Relaxed point defects in Hf3GeN (Cmcm)

Each is one defect in a periodic cell, named by the atoms that it adds and removes. Nearby atoms may have rearranged, and its site needn't be the most stable one. Unless it was free, the lattice is the bulk crystal's, which may come from another functional.

One Hf vacancy (Ge12Hf35N12), relaxed in r2SCAN:
59
Lattice="-10.3083 0 0 5.1541 5.5143 8.5076 0 22.057 17.0152" pbc="T T T"
Ge -5.154 2.713 2.112
Hf -6.891 4.056 3.778
Hf -3.417 4.056 3.778
Hf 0 4.082 3.864
N -8.588 5.51 4.26
N -1.721 5.51 4.26
Hf -5.154 4.921 6.371
Hf -1.732 4.899 6.387
Hf 1.732 4.899 6.387
Hf -6.884 6.946 8.047
Hf -3.424 6.946 8.047
Hf 0 6.961 8.063
N -5.154 5.546 8.518
N -1.723 5.539 8.52
N 1.723 5.539 8.52
Hf -1.715 9.609 8.943
Hf 1.715 9.609 8.943
Ge -3.519 8.283 10.589
Ge 3.519 8.283 10.589
Hf -6.87 11.603 10.584
Hf -3.438 11.603 10.584
Hf 0 11.653 10.629
Ge -8.572 13.735 10.621
Ge -5.154 13.71 10.611
Ge -1.737 13.735 10.621
Hf -6.878 15.09 12.308
Hf -3.43 15.09 12.308
Hf 0 15.085 12.301
N 0 11.011 12.742
N -8.594 16.53 12.777
N -5.154 16.539 12.761
N -1.714 16.53 12.777
Hf -5.154 12.469 13.187
Hf -1.727 12.455 13.181
Hf 1.727 12.455 13.181
Ge -3.438 13.833 14.894
Ge 0 13.778 14.852
Ge 3.438 13.833 14.894
Hf -5.154 15.921 14.879
Hf -1.713 15.904 14.912
Hf 1.713 15.904 14.912
Hf 0 17.866 16.587
Hf -6.842 18.029 16.551
Hf -3.466 18.029 16.551
N -5.154 16.564 17
N -1.836 16.612 16.968
N 1.836 16.612 16.968
Hf -5.154 20.628 17.477
Hf -1.711 20.625 17.457
Hf 1.711 20.625 17.457
Hf -6.887 22.699 19.159
Hf -3.421 22.699 19.159
Hf 0 22.653 19.162
Hf -5.154 23.478 21.731
Hf -1.724 23.503 21.719
Hf 1.724 23.503 21.719
Ge -3.456 24.861 23.399
Ge 0 24.887 23.37
Ge 3.456 24.861 23.399
